Relaxed structures from a DFT study of an O vacancy near the interface of amorphous Al2O3 on amorphous InGaZn4O7

They can include metastable forms and reference structures, such as a clean host or a free molecule. Learned potentials proposed many of the starting structures, and made any amorphous part.

A reaction's end (Al52Ga11HIn11O154Zn44, charge +1), relaxed in r2SCAN:
273
Lattice="11 0 0 0 11 0 0 0 25.5228" pbc="T T T"
Al 3.588 1.325 0.008
O 5.53 3.964 0.143
Zn 3.526 4.382 0.057
Zn 0.527 1.326 0.213
Al 10.613 4.586 0.325
Zn 2.258 6.904 0.267
O 8.489 7.616 0.277
Zn 10.494 7.894 0.45
Zn 5.043 8.611 0.358
Ga 6.626 0.465 0.497
In 7.309 5.681 0.503
O 6.967 9.684 0.565
O 3.161 8.794 0.746
Zn 8.57 2.323 1.377
O 2.895 5.591 1.433
O 5.952 7.13 1.437
O 3.918 1.848 1.668
O 10.376 1.603 1.823
O 7.705 4.064 1.998
O 6.843 1.391 2.081
O 10.718 4.528 2.14
O 0.747 7.622 2.131
In 7.679 8.423 2.127
In 5.625 3.177 2.274
Zn 4.352 6.518 2.401
Zn 1.264 5.752 2.595
Zn 2.287 8.902 2.561
Zn 10.714 10.948 2.831
O 9.446 9.482 2.874
O 1.633 10.685 2.885
Ga 2.997 0.933 3.021
Zn 0.314 2.785 3.146
O 4.699 4.82 3.272
O 8.616 6.836 3.285
In 8.953 4.703 3.601
O 3.649 7.901 3.612
Zn 10.436 7.877 3.596
O 6.848 9.611 3.595
Zn 6.245 0.629 3.804
O 2.115 2.417 3.769
O 4.343 10.955 3.794
O 5.424 2.484 4.349
Zn 5.143 8.981 4.366
O 1.828 5.45 4.467
Ga 8.563 10.065 4.537
O 10.202 3.331 4.702
In 3.316 3.826 4.695
O 10.249 0.142 4.817
Zn 5.612 5.659 4.759
O 7.424 4.895 5.048
O 0.728 8.307 5.002
Zn 2.453 7.31 5.093
Ga 8.049 6.919 5.165
O 7.623 0.491 5.294
O 6.232 7.336 5.353
O 9.798 6.17 5.521
Zn 0.855 10.243 5.483
Zn 4.274 0.529 5.667
O 8.775 8.609 5.655
Zn 9.434 1.585 5.894
In 0.32 4.805 5.858
O 2.424 0.242 6.146
In 6.442 3.219 6.131
O 4.602 4.611 6.093
O 5.072 9.742 6.181
O 1.833 3.582 6.68
O 3.257 7.714 6.809
In 10.513 7.912 6.824
Zn 6.63 10.825 6.869
O 5.386 1.476 6.983
Zn 1.569 1.644 7.064
O 8.209 2.47 7.123
Zn 5.319 8.061 7.078
Zn 2.874 9.615 7.375
O 0.798 9.512 7.464
O 10.737 1.489 7.592
O 0.631 6.138 7.582
Zn 4.725 5.146 7.944
O 6.28 4.046 8.196
Zn 2.378 6.843 8.265
Zn 9.72 2.858 8.508
Ga 2.053 3.863 8.535
O 5.687 6.796 8.462
O 6.876 9.829 8.473
Zn 4.293 1.197 8.552
Zn 0.079 10.851 8.67
Zn 7.038 2.338 8.752
In 8.476 8.579 8.785
O 2.637 2.144 8.885
O 3.906 10.322 8.864
Zn 7.263 5.567 8.983
O 3.191 5.16 9.135
Zn 10.463 5.599 9.078
O 8.887 4.55 9.251
O 0.525 3.949 9.541
O 9.609 10.149 9.804
O 5.739 1.438 9.902
O 2.484 7.769 9.909
H 10.701 7.915 9.858
O 8.635 2.096 10.067
Zn 5.835 10.305 10.097
O 1.244 0.023 10.263
O 7.665 7.159 10.259
Zn 5.647 7.405 10.321
O 10.727 7.102 10.39
In 2.951 9.704 10.64
Ga 8.644 0.412 10.845
In 2.213 1.761 10.977
Ga 8.508 3.705 11.109
Zn 3.62 5.126 11.177
O 4.864 8.913 11.221
O 6.677 3.963 11.276
Ga 1.413 7.294 11.285
Ga 5.495 2.499 11.369
O 3.797 3.226 11.531
Zn 0.519 4.394 11.496
Zn 10.9 10.098 11.479
O 7.195 10.561 11.464
O 3.578 0.381 11.784
O 9.686 5.014 11.768
Zn 8.891 7.046 11.752
O 5.048 6.221 11.863
O 1.85 5.73 12.12
O 1.298 8.905 12.102
O 9.837 0.49 12.244
O 0.814 2.659 12.237
O 9.449 8.684 12.642
Zn 6.496 5.316 12.755
O 8.495 2.715 12.87
Zn 4.796 7.894 12.947
Zn 7.805 9.652 13.033
O 5.691 1.676 13.114
Ga 10.222 2.047 13.193
Al 4.201 0.541 13.396
O 8.042 6.266 13.555
Zn 0.029 8.6 13.719
Zn 9.719 5.33 13.751
O 3.063 7.534 13.855
Zn 4.346 3.262 14.025
Ga 7.155 2.458 14.106
Al 2.088 6.059 14.091
O 6.39 8.341 14.08
Zn 1.645 2.634 14.189
O 0.279 6.674 14.211
O 3.266 1.633 14.309
O 6.212 4.104 14.31
O 2.758 4.398 14.261
O 4.271 9.976 14.291
O 10.52 3.756 14.375
O 0.21 1.287 14.497
O 7.224 10.662 14.608
O 1.264 9.641 14.839
Al 7.6 7.321 14.949
Al 2.89 8.936 14.916
Al 5.817 9.761 15.242
Al 0.376 10.992 15.583
O 7.824 1.907 15.749
O 9.091 7.804 15.808
O 9.718 10.407 15.945
Al 8.147 0.197 15.974
Al 5.909 4.783 16.04
O 4.354 5.686 15.996
O 1.852 6.02 15.998
Al 0.199 6.713 16.048
O 4.612 3.24 16.136
Al 10.76 3.758 16.099
Al 3.003 4.391 16.155
O 6.833 6.376 16.194
O 1.497 3.241 16.261
O 5.323 0.145 16.539
O 10.124 5.41 16.577
O 3.203 8.427 16.566
O 6.407 8.899 16.682
O 7.396 4.154 16.969
Al 9.732 8.953 16.962
O 0.89 0.507 17.105
Al 4.831 1.77 17.083
O 0.342 8.199 17.054
O 9.85 2.855 17.239
Al 3.49 6.484 17.379
Al 1.602 1.982 17.539
Al 7.95 2.53 17.526
Al 8.556 5.364 17.52
O 7.733 0.034 17.715
Al 6.414 7.453 17.773
Al 1.937 8.664 17.804
O 3.278 1.524 17.92
O 3.073 4.711 17.927
Al 6.081 10.244 17.963
O 6.154 2.323 18.19
O 5.01 6.555 18.408
O 7.773 6.591 18.543
O 2.402 7.194 18.6
O 9.456 9.419 18.658
O 2.223 10.023 18.846
O 1.081 2.925 18.932
O 8.769 1.901 19.099
Al 10.184 3.064 19.097
O 9.163 4.57 19.078
O 5.965 8.815 19.053
Al 8.927 0.137 19.236
Al 3.318 0.345 19.249
O 5.077 0.123 19.316
Al 2.488 4.174 19.475
Al 5.715 3.077 19.706
O 6.425 4.676 20.034
O 1.101 5.28 20.046
Al 5.161 5.916 20.046
O 3.909 3.073 20.083
Al 8.16 5.609 20.125
O 0.701 8.401 20.145
Al 9.974 8.498 20.059
O 10.656 0.235 20.26
Al 1.982 6.951 20.303
Al 1.169 10.131 20.413
O 9.305 6.986 20.454
Al 5.002 8.637 20.532
O 3.539 5.558 20.61
O 7.741 10.788 20.554
O 2.428 0.417 20.795
Al 6.088 0.322 20.851
O 10.495 3.014 20.944
O 3.274 8.324 20.951
O 5.872 2.045 21.138
O 5.821 7.151 21.156
Al 0.537 4.35 21.406
O 5.275 9.959 21.648
Al 10.717 1.411 21.668
O 9.491 9.166 21.653
Al 4.208 2.589 21.816
O 2.147 3.752 22.037
O 8.349 5.514 21.993
O 1.788 6.619 22.114
Al 8.995 7.265 22.177
Al 8.37 10.45 22.235
O 0.922 10.053 22.368
O 9.216 1.085 22.535
Al 3.24 5.321 22.478
Al 2.315 0.305 22.592
Al 2.929 8.059 22.716
O 3.932 1.127 22.784
O 4.652 4.049 22.766
O 1.035 1.611 22.94
O 6.807 0.292 22.988
O 10.759 4.788 22.959
Al 5.92 7.216 23.027
O 7.607 7.88 23.024
O 4.161 6.817 23.13
Al 8.928 4.541 23.3
O 10.388 7.465 23.277
O 7.512 3.343 23.359
Al 10.579 9.282 23.371
Al 5.04 10.536 23.374
Al 7.868 1.629 23.534
O 3.235 9.817 23.473
Al 0.772 6.339 23.636
Al 1.613 3.259 23.772
Al 5.981 4.167 23.906
O 8.918 9.887 23.917
O 2.25 5.092 24.083
O 6.454 5.836 24.088
O 5.724 8.828 24.084
O 1.884 7.855 24.188
Al 7.67 8.813 24.575
O 3.014 2.742 24.748
Al 2.077 9.548 24.983
O 5.024 0.379 25.08
O 0.38 3.17 25.131
O 9.008 4.717 25.085
O 0.254 9.509 25.089
O 7.986 1.455 25.259
O 2.136 0.312 25.431
O 0.304 6.141 25.422

A reaction's end (Al52Ga11HIn11O154Zn44, charge +1), relaxed in r2SCAN:
273
Lattice="11 0 0 0 11 0 0 0 25.5228" pbc="T T T"
Al 3.6 1.333 0.035
Zn 3.542 4.399 0.052
Zn 0.537 1.333 0.21
O 5.55 3.973 0.157
Al 10.621 4.588 0.336
Zn 2.23 6.936 0.333
O 8.498 7.628 0.279
Zn 10.494 7.898 0.428
Zn 5.047 8.612 0.365
Ga 6.636 0.478 0.508
In 7.319 5.684 0.515
O 6.977 9.697 0.578
O 3.172 8.81 0.775
Zn 8.592 2.327 1.393
O 2.924 5.591 1.446
O 5.97 7.14 1.435
O 3.947 1.855 1.692
O 10.4 1.602 1.836
O 7.73 4.065 2.021
O 6.867 1.391 2.102
O 0.793 7.608 2.106
In 7.694 8.441 2.133
O 10.74 4.53 2.152
In 5.654 3.179 2.3
Zn 4.388 6.508 2.405
Zn 1.298 5.732 2.614
Zn 2.317 8.897 2.606
Zn 10.735 10.945 2.827
O 9.486 9.466 2.892
Ga 3.034 0.934 3.046
O 1.661 10.679 2.98
Zn 0.338 2.78 3.164
O 4.761 4.831 3.307
O 8.596 6.85 3.271
In 8.985 4.721 3.617
Zn 10.474 7.838 3.569
O 3.711 7.896 3.621
O 6.899 9.599 3.645
Zn 6.303 0.612 3.825
O 2.148 2.423 3.784
O 4.391 10.959 3.804
O 5.458 2.471 4.392
Zn 5.179 8.976 4.417
O 1.875 5.451 4.478
Ga 8.629 10.054 4.572
O 10.229 3.333 4.715
In 3.353 3.836 4.707
O 10.288 0.151 4.82
Zn 5.647 5.703 4.809
O 0.839 8.339 4.911
O 7.474 4.937 5.09
Zn 2.541 7.293 5.109
Ga 8.095 6.94 5.167
O 7.665 0.461 5.341
O 9.903 6.201 5.37
O 6.291 7.37 5.429
Zn 0.964 10.284 5.389
Zn 4.341 0.586 5.667
O 8.866 8.601 5.7
Zn 9.471 1.585 5.92
In 0.355 4.8 5.864
O 4.635 4.622 6.105
O 2.491 0.273 6.154
In 6.474 3.243 6.159
O 5.037 9.756 6.212
O 1.873 3.594 6.686
In 10.657 7.927 6.708
O 3.304 7.695 6.832
Zn 6.656 10.787 6.889
O 5.454 1.461 7.042
Zn 1.595 1.657 7.054
O 8.243 2.498 7.132
Zn 5.476 8.133 7.205
Zn 2.982 9.611 7.333
O 0.825 9.527 7.39
O 10.766 1.524 7.586
O 0.606 6.162 7.562
Zn 4.707 5.142 7.962
H 9.262 7.648 8.074
O 6.251 4.013 8.225
Zn 2.371 6.853 8.267
O 6.775 9.602 8.399
Zn 9.754 2.91 8.522
O 5.685 6.753 8.529
Zn 4.296 1.205 8.575
Ga 2.041 3.86 8.553
Zn 0.156 10.86 8.619
Zn 7.037 2.315 8.744
O 2.641 2.145 8.899
O 3.903 10.325 8.91
O 3.171 5.159 9.145
Zn 7.221 5.526 9.063
Zn 10.439 5.704 9.148
O 8.877 4.574 9.27
In 8.365 8.682 9.364
O 0.483 3.961 9.502
O 9.642 10.267 9.716
O 5.766 1.393 9.943
O 2.451 7.743 9.918
O 8.616 2.108 10.056
Zn 5.731 10.27 10.052
O 1.238 0.014 10.257
O 7.581 7.068 10.436
O 10.538 7.147 10.396
Zn 5.55 7.338 10.38
In 2.904 9.656 10.68
Ga 8.653 0.449 10.835
In 2.201 1.743 10.99
Ga 8.487 3.697 11.114
Zn 3.525 5.149 11.213
Ga 1.184 7.309 11.154
O 7.355 10.225 11.194
O 6.659 3.973 11.27
O 4.834 8.896 11.251
Ga 5.474 2.517 11.366
O 3.776 3.229 11.532
Zn 0.506 4.408 11.472
Zn 10.875 10.069 11.45
O 3.555 0.357 11.792
O 9.671 4.926 11.834
Zn 9.037 6.964 11.778
O 4.991 6.184 11.924
O 1.784 5.785 12.092
O 1.272 8.888 12.088
O 9.811 0.471 12.239
O 0.791 2.663 12.22
O 9.447 8.683 12.658
Zn 6.505 5.332 12.755
O 8.459 2.655 12.856
Zn 4.763 7.872 12.979
Zn 7.782 9.602 13.006
O 5.703 1.626 13.078
Ga 10.207 2.039 13.189
Al 4.188 0.542 13.396
O 8.041 6.248 13.588
Zn 0.044 8.604 13.709
Zn 9.699 5.299 13.8
O 3.046 7.539 13.883
Zn 4.326 3.295 14.012
Al 2.045 6.077 14.05
Ga 7.13 2.438 14.104
O 6.383 8.334 14.082
Zn 1.63 2.638 14.178
O 2.726 4.417 14.242
O 0.245 6.67 14.22
O 3.272 1.662 14.292
O 6.192 4.088 14.3
O 4.261 9.983 14.306
O 10.486 3.708 14.395
O 0.228 1.253 14.455
O 7.224 10.656 14.571
Al 2.886 8.934 14.938
O 1.262 9.632 14.858
Al 7.596 7.316 14.96
Al 5.815 9.762 15.234
Al 0.37 10.989 15.58
O 7.807 1.896 15.747
O 9.076 7.799 15.836
O 9.711 10.405 15.945
Al 8.136 0.187 15.96
Al 5.895 4.777 16.039
O 4.345 5.692 15.993
O 1.836 6.023 15.993
O 4.6 3.25 16.134
Al 10.749 3.75 16.113
Al 2.977 4.418 16.142
Al 0.185 6.714 16.053
O 6.821 6.373 16.204
O 1.489 3.243 16.255
O 5.332 0.156 16.531
O 10.112 5.402 16.577
O 3.204 8.426 16.588
O 6.406 8.905 16.679
O 7.39 4.148 16.966
Al 9.728 8.956 16.971
O 0.88 0.519 17.098
Al 4.826 1.779 17.076
O 0.335 8.196 17.068
O 9.84 2.844 17.248
Al 3.49 6.493 17.382
Al 1.6 1.988 17.536
Al 7.942 2.519 17.525
Al 8.544 5.363 17.522
O 7.734 0.039 17.711
Al 6.412 7.455 17.773
Al 1.929 8.66 17.817
O 3.275 1.524 17.917
O 3.062 4.72 17.921
Al 6.08 10.249 17.958
O 6.146 2.325 18.192
O 5.008 6.558 18.413
O 7.768 6.592 18.549
O 2.404 7.194 18.614
O 9.456 9.428 18.667
O 2.214 10.03 18.847
O 1.077 2.932 18.929
O 8.757 1.905 19.112
Al 10.177 3.064 19.105
O 9.163 4.574 19.082
O 5.965 8.82 19.052
Al 8.925 0.141 19.241
Al 3.315 0.348 19.247
O 5.074 0.122 19.315
Al 2.486 4.18 19.469
Al 5.713 3.083 19.707
O 6.427 4.681 20.042
O 3.907 3.084 20.082
O 1.108 5.283 20.063
Al 8.163 5.615 20.131
Al 5.166 5.924 20.052
Al 9.978 8.505 20.066
O 0.704 8.404 20.153
O 10.659 0.24 20.267
Al 1.991 6.955 20.318
Al 1.171 10.135 20.418
O 9.304 6.995 20.46
Al 5.007 8.645 20.538
O 3.546 5.567 20.621
O 7.741 10.791 20.562
Al 6.086 0.328 20.844
O 2.432 0.424 20.797
O 10.502 3.013 20.951
O 3.28 8.334 20.965
O 5.867 2.048 21.139
O 5.829 7.16 21.161
Al 0.548 4.344 21.417
Al 10.723 1.411 21.677
O 9.499 9.173 21.663
O 5.281 9.97 21.655
Al 4.203 2.599 21.818
O 2.16 3.746 22.047
O 8.36 5.518 22.002
O 1.799 6.628 22.129
Al 9.005 7.269 22.186
Al 8.372 10.454 22.244
O 0.931 10.057 22.37
O 9.223 1.087 22.545
Al 3.251 5.327 22.487
Al 2.325 0.308 22.592
Al 2.938 8.064 22.733
O 3.935 1.135 22.79
O 4.661 4.052 22.777
O 6.816 0.299 23.007
O 1.043 1.609 22.955
O 10.771 4.789 22.968
Al 5.93 7.221 23.032
O 7.615 7.889 23.029
O 4.173 6.822 23.138
Al 8.939 4.546 23.309
O 10.401 7.471 23.288
O 7.524 3.347 23.368
Al 10.587 9.291 23.372
Al 5.049 10.551 23.383
Al 7.879 1.633 23.547
O 3.24 9.828 23.49
Al 0.79 6.342 23.65
Al 1.626 3.262 23.784
Al 5.994 4.172 23.914
O 8.926 9.894 23.926
O 2.259 5.09 24.09
O 6.467 5.841 24.094
O 5.733 8.837 24.095
O 1.904 7.855 24.215
Al 7.675 8.823 24.582
O 3.02 2.745 24.77
Al 2.091 9.556 25.004
O 5.034 0.394 25.092
O 0.385 3.173 25.137
O 9.016 4.721 25.098
O 0.266 9.521 25.091
O 8 1.465 25.275
O 0.309 6.141 25.428
O 2.15 0.313 25.485

A reaction's end (Al52Ga11HIn11O154Zn44, charge +1), relaxed in r2SCAN:
273
Lattice="11 0 0 0 11 0 0 0 25.5228" pbc="T T T"
Al 3.596 1.312 0.011
O 5.533 3.952 0.138
Zn 3.538 4.36 0.061
Zn 0.535 1.317 0.205
Zn 2.324 6.858 0.199
Al 10.619 4.582 0.304
O 8.506 7.598 0.299
Zn 10.525 7.883 0.44
Zn 5.071 8.612 0.367
Ga 6.63 0.444 0.507
In 7.303 5.662 0.471
O 6.981 9.661 0.584
O 3.185 8.77 0.735
Zn 8.574 2.289 1.374
O 2.908 5.585 1.431
O 5.974 7.106 1.46
O 3.927 1.837 1.672
O 10.385 1.594 1.831
O 7.694 4.048 1.955
O 6.847 1.379 2.088
O 10.72 4.524 2.119
O 0.765 7.632 2.139
In 7.698 8.374 2.145
In 5.613 3.176 2.285
Zn 4.354 6.51 2.416
Zn 2.329 8.894 2.542
Zn 1.273 5.756 2.577
Zn 10.756 10.94 2.832
O 9.46 9.472 2.895
O 1.655 10.669 2.864
Ga 3.004 0.931 3.031
Zn 0.325 2.792 3.147
O 4.676 4.817 3.296
O 8.715 6.825 3.387
In 8.946 4.651 3.525
O 3.656 7.892 3.639
Zn 10.488 7.882 3.597
O 6.854 9.598 3.575
Zn 6.207 0.646 3.817
O 2.117 2.416 3.765
O 4.337 10.94 3.808
O 5.433 2.484 4.342
Zn 5.162 8.96 4.388
Ga 8.544 10.155 4.448
O 1.784 5.476 4.473
O 10.208 3.381 4.69
In 3.268 3.842 4.733
O 10.239 0.152 4.809
Zn 5.578 5.66 4.789
O 7.417 4.848 4.975
Zn 2.425 7.335 5.125
O 0.641 8.267 5.096
Ga 8.043 6.755 5.22
O 7.606 0.512 5.286
O 6.282 7.302 5.415
Zn 0.801 10.216 5.555
Zn 4.251 0.468 5.699
O 8.649 8.697 5.696
O 9.696 6.203 5.846
Zn 9.449 1.587 5.928
In 0.286 4.841 5.892
In 6.437 3.193 6.133
O 4.594 4.598 6.108
O 2.403 0.212 6.152
O 5.154 9.741 6.172
H 8.04 8.927 6.418
O 1.825 3.582 6.653
O 3.272 7.755 6.814
Zn 6.632 10.891 6.928
O 5.362 1.466 6.98
In 10.55 7.863 7.044
Zn 1.592 1.644 7.072
O 8.206 2.456 7.126
Zn 5.354 8.12 7.175
O 0.802 9.541 7.498
Zn 2.837 9.616 7.457
O 10.745 1.506 7.577
O 0.71 6.084 7.628
Zn 4.736 5.125 7.97
O 6.306 4.052 8.169
Zn 2.445 6.836 8.281
O 6.941 9.692 8.397
Zn 9.767 2.889 8.536
Ga 2.034 3.877 8.522
O 5.682 6.777 8.489
Zn 4.298 1.203 8.586
Zn 0.088 10.893 8.7
Zn 7.074 2.379 8.785
O 2.639 2.151 8.86
O 3.955 10.307 8.886
Zn 7.283 5.576 8.995
In 8.629 8.543 9.018
O 3.199 5.139 9.14
O 8.898 4.558 9.248
Zn 10.487 5.642 9.203
O 0.514 3.905 9.54
O 9.61 10.24 9.82
O 5.767 1.437 9.895
O 2.497 7.771 9.909
Zn 5.868 10.256 10.044
O 8.652 2.11 10.071
O 1.274 0.024 10.258
O 7.66 7.141 10.316
O 10.599 7.13 10.393
Zn 5.651 7.38 10.353
In 2.963 9.681 10.686
Ga 8.648 0.456 10.901
In 2.21 1.768 10.974
Ga 8.507 3.696 11.124
Zn 3.576 5.155 11.206
Ga 1.241 7.323 11.152
O 4.889 8.91 11.23
O 6.677 3.961 11.264
Ga 5.489 2.501 11.365
O 7.21 10.527 11.429
O 3.794 3.235 11.516
Zn 0.54 4.416 11.507
Zn 10.894 10.069 11.46
Zn 9.041 7.027 11.723
O 3.582 0.39 11.786
O 9.691 4.943 11.806
O 5.047 6.206 11.882
O 1.832 5.793 12.09
O 1.306 8.899 12.088
O 0.833 2.674 12.249
O 9.879 0.501 12.252
Zn 6.525 5.326 12.745
O 9.454 8.704 12.665
O 8.48 2.667 12.865
Zn 4.794 7.881 12.954
Zn 7.789 9.621 13.025
O 5.694 1.675 13.105
Ga 10.233 2.061 13.204
Al 4.205 0.551 13.397
O 8.055 6.272 13.554
Zn 0.058 8.613 13.703
Zn 9.719 5.337 13.766
O 3.079 7.545 13.873
Zn 4.351 3.284 14.013
Al 2.079 6.083 14.044
Ga 7.151 2.451 14.109
O 6.39 8.338 14.085
Zn 1.66 2.639 14.182
O 2.758 4.421 14.241
O 0.276 6.682 14.215
O 3.284 1.649 14.318
O 6.22 4.106 14.303
O 4.276 9.988 14.294
O 10.498 3.749 14.38
O 0.224 1.302 14.511
O 7.228 10.66 14.602
O 1.277 9.649 14.848
Al 7.611 7.32 14.943
Al 2.901 8.945 14.922
Al 5.82 9.762 15.236
Al 0.384 10.998 15.586
O 7.82 1.903 15.755
O 9.083 7.81 15.825
Al 8.15 0.194 15.97
Al 5.915 4.783 16.033
O 4.37 5.699 15.994
O 1.866 6.031 15.991
Al 0.212 6.713 16.047
O 9.726 10.414 15.952
O 4.618 3.254 16.131
Al 10.76 3.757 16.097
Al 3.002 4.418 16.137
O 6.859 6.371 16.202
O 1.502 3.256 16.254
O 5.328 0.153 16.536
O 10.129 5.413 16.575
O 3.214 8.436 16.575
O 6.389 8.898 16.682
O 7.396 4.151 16.97
Al 9.74 8.957 16.962
O 0.898 0.512 17.11
Al 4.834 1.778 17.069
O 0.347 8.2 17.056
O 9.855 2.85 17.238
Al 3.496 6.499 17.369
Al 1.608 1.992 17.527
Al 7.953 2.53 17.522
Al 8.548 5.378 17.502
O 7.736 0.024 17.713
Al 6.42 7.457 17.772
Al 1.94 8.667 17.8
O 3.283 1.531 17.914
O 3.081 4.721 17.917
Al 6.079 10.244 17.954
O 6.154 2.319 18.189
O 5.011 6.57 18.411
O 7.772 6.592 18.551
O 2.404 7.197 18.598
O 9.464 9.419 18.662
O 2.221 10.024 18.848
O 1.086 2.929 18.927
O 8.772 1.898 19.097
Al 10.185 3.065 19.088
O 9.166 4.57 19.067
O 5.985 8.821 19.059
Al 8.925 0.133 19.229
Al 3.315 0.35 19.24
O 5.071 0.115 19.313
Al 2.492 4.175 19.456
Al 5.714 3.076 19.701
O 6.425 4.673 20.034
O 1.11 5.278 20.045
Al 5.167 5.918 20.042
O 3.907 3.074 20.079
Al 8.166 5.605 20.115
Al 9.979 8.495 20.06
O 0.705 8.398 20.155
O 10.66 0.23 20.266
Al 1.988 6.949 20.298
Al 1.173 10.13 20.41
O 9.316 6.98 20.456
Al 5.01 8.637 20.526
O 3.547 5.559 20.611
O 7.746 10.791 20.557
Al 6.087 0.317 20.834
O 2.434 0.417 20.795
O 10.498 3.011 20.942
O 3.282 8.324 20.948
O 5.868 2.038 21.134
O 5.827 7.151 21.159
Al 0.547 4.343 21.399
O 5.285 9.957 21.648
Al 10.72 1.408 21.666
O 9.49 9.159 21.657
Al 4.205 2.581 21.808
O 2.151 3.748 22.044
O 8.351 5.504 21.986
O 1.794 6.614 22.112
Al 9 7.256 22.176
Al 8.373 10.448 22.236
O 0.931 10.045 22.372
O 9.223 1.08 22.543
Al 3.247 5.319 22.472
Al 2.322 0.298 22.59
Al 2.933 8.06 22.706
O 3.935 1.125 22.791
O 4.65 4.039 22.763
O 1.04 1.603 22.941
O 6.814 0.285 22.999
O 10.768 4.785 22.954
Al 5.923 7.214 23.023
O 7.618 7.856 23.043
O 4.162 6.819 23.134
Al 8.936 4.528 23.284
O 10.39 7.461 23.281
O 7.516 3.332 23.361
Al 10.583 9.279 23.368
Al 5.05 10.533 23.372
Al 7.873 1.618 23.539
O 3.246 9.811 23.473
Al 0.772 6.335 23.625
Al 1.62 3.247 23.768
Al 5.98 4.15 23.895
O 8.923 9.88 23.922
O 2.264 5.092 24.089
O 6.442 5.822 24.078
O 5.739 8.823 24.088
O 1.885 7.856 24.178
Al 7.682 8.803 24.582
O 3.011 2.729 24.756
Al 2.088 9.538 24.982
O 5.031 0.363 25.088
O 0.381 3.159 25.123
O 9.016 4.718 25.067
O 0.262 9.506 25.091
O 7.99 1.433 25.263
O 2.145 0.298 25.44
O 0.323 6.135 25.419
